Relaxed surfaces of NiS (Fm-3m)

Miller indices refer to the conventional cell with roughly a = 9.9 Å. A slab's termination, or an adsorbate's site, needn't be the most stable one. Unless it was free, the lattice is the bulk crystal's, which may come from another functional.

A (111) slab (16 Ni and 16 S atoms), relaxed in r2SCAN:
32
Lattice="7.2318 0 0 -3.6159 6.2629 0 0 0 24.4274" pbc="T T F"
Ni 0 4.175 7.35
S 0 0 7.766
S -1.783 3.146 7.827
S 1.783 3.146 7.827
S 0 6.235 7.827
Ni 0 2.001 8.481
Ni -1.883 5.263 8.481
Ni 1.883 5.263 8.481
Ni 3.616 0.062 10.016
Ni 1.862 3.1 10.016
Ni 5.37 3.1 10.016
S 0 2.159 10.67
S -1.746 5.183 10.67
S 1.746 5.183 10.67
S 3.616 2.088 10.755
Ni 0 4.175 11.526
Ni 3.616 2.088 12.902
S 0 4.175 13.673
S 1.87 1.08 13.758
S 5.362 1.08 13.758
S 3.616 4.103 13.758
Ni -1.754 3.163 14.412
Ni 1.754 3.163 14.412
Ni 0 6.201 14.412
Ni 1.733 1 15.946
Ni 5.499 1 15.946
Ni 3.616 4.262 15.946
S 3.616 0.028 16.601
S 1.832 3.117 16.601
S 5.399 3.117 16.601
S 0 0 16.661
Ni 3.616 2.088 17.078

A (331) slab (40 Ni and 40 S atoms), relaxed in r2SCAN:
80
Lattice="7.2318 0 0 3.6159 15.7613 0 0 0 27.577" pbc="T T F"
Ni 7.232 2.374 7.187
S 1.789 1.196 7.325
S 5.443 1.196 7.325
Ni 7.232 0.08 7.725
S 3.616 4.129 8.501
S 7.232 4.053 8.481
Ni 1.885 2.911 8.717
Ni 5.347 2.911 8.717
Ni 1.887 0.291 9.339
Ni 5.345 0.291 9.339
S 3.616 14.923 9.638
S 1.831 7.039 9.714
S 5.401 7.039 9.714
Ni 3.616 8.17 9.667
S 7.232 14.861 9.686
Ni 3.616 5.73 9.892
Ni 7.232 3.332 10.558
S 1.727 2.001 10.697
S 5.505 2.001 10.697
S 3.616 9.905 10.873
S 7.232 9.968 10.863
Ni 5.503 8.759 11.116
Ni 8.96 8.759 11.116
Ni 7.232 0.746 11.159
Ni 1.748 6.172 11.726
Ni 5.484 6.172 11.726
Ni 7.232 14.11 11.674
S 7.232 4.929 12.015
S 3.616 5.068 11.985
S 5.491 12.853 12.092
S 8.973 12.853 12.092
Ni 7.232 11.542 12.297
Ni 3.616 9.175 12.937
S 1.877 7.861 13.112
S 5.354 7.861 13.112
S 7.232 0.014 13.186
S 7.232 15.659 13.206
Ni 3.616 6.605 13.542
Ni 5.367 14.546 13.473
Ni 9.097 14.546 13.473
Ni 7.232 4.18 14.035
Ni 5.367 11.999 14.104
Ni 9.097 11.999 14.104
S 3.616 10.77 14.391
S 7.232 10.886 14.371
S 1.739 2.923 14.465
S 5.493 2.923 14.465
Ni 7.232 1.609 14.64
Ni 7.232 15.003 15.28
S 5.491 13.692 15.486
S 8.973 13.692 15.486
S 7.232 5.716 15.592
S 3.616 5.855 15.562
Ni 1.868 4.612 15.851
Ni 5.364 4.612 15.851
Ni 7.232 12.436 15.903
Ni 3.616 10.038 16.418
Ni 1.887 2.025 16.461
Ni 5.344 2.025 16.461
S 3.616 0.816 16.714
S 7.232 0.879 16.704
S 5.342 8.783 16.88
S 9.121 8.783 16.88
Ni 3.616 7.452 17.019
Ni 7.232 5.054 17.685
Ni 7.232 2.614 17.91
S 1.785 3.745 17.863
S 5.447 3.745 17.863
S 3.616 11.622 17.939
S 7.232 11.684 17.891
Ni 5.503 10.493 18.238
Ni 8.961 10.493 18.238
Ni 5.501 7.873 18.86
Ni 8.963 7.873 18.86
S 3.616 6.731 19.096
S 7.232 6.655 19.076
Ni 3.616 10.704 19.852
S 5.405 9.588 20.252
S 9.059 9.588 20.252
Ni 3.616 8.41 20.39

A (110) slab (24 Ni and 24 S atoms), relaxed in r2SCAN:
48
Lattice="7.2318 0 0 0 10.2273 0 0 0 24.9208" pbc="T T F"
S 1.789 0 7.04
S 5.443 0 7.04
Ni 0 1.18 7.172
Ni 0 9.048 7.172
Ni 1.888 1.344 8.79
Ni 5.344 1.344 8.79
S 0 2.509 8.823
S 0 7.719 8.823
Ni 1.888 8.883 8.79
Ni 5.344 8.883 8.79
S 3.616 2.589 8.855
S 3.616 7.638 8.855
S 1.729 0 10.509
S 5.503 0 10.509
Ni 3.616 3.793 10.606
Ni 3.616 6.434 10.606
Ni 0 1.325 10.67
S 1.876 5.114 10.714
S 5.356 5.114 10.714
Ni 0 8.902 10.67
S 0 2.533 12.46
S 3.616 2.655 12.46
Ni 1.752 3.799 12.46
Ni 5.48 3.799 12.46
Ni 1.752 6.428 12.46
Ni 5.48 6.428 12.46
S 3.616 7.572 12.46
S 0 7.694 12.46
S 1.876 5.114 14.207
S 5.356 5.114 14.207
Ni 0 1.325 14.251
Ni 3.616 3.793 14.315
Ni 3.616 6.434 14.315
Ni 0 8.902 14.251
S 1.729 0 14.412
S 5.503 0 14.412
Ni 1.888 1.344 16.131
Ni 5.344 1.344 16.131
S 0 2.509 16.098
S 3.616 2.589 16.066
S 3.616 7.638 16.066
S 0 7.719 16.098
Ni 1.888 8.883 16.131
Ni 5.344 8.883 16.131
Ni 0 1.18 17.749
Ni 0 9.048 17.749
S 1.789 0 17.881
S 5.443 0 17.881
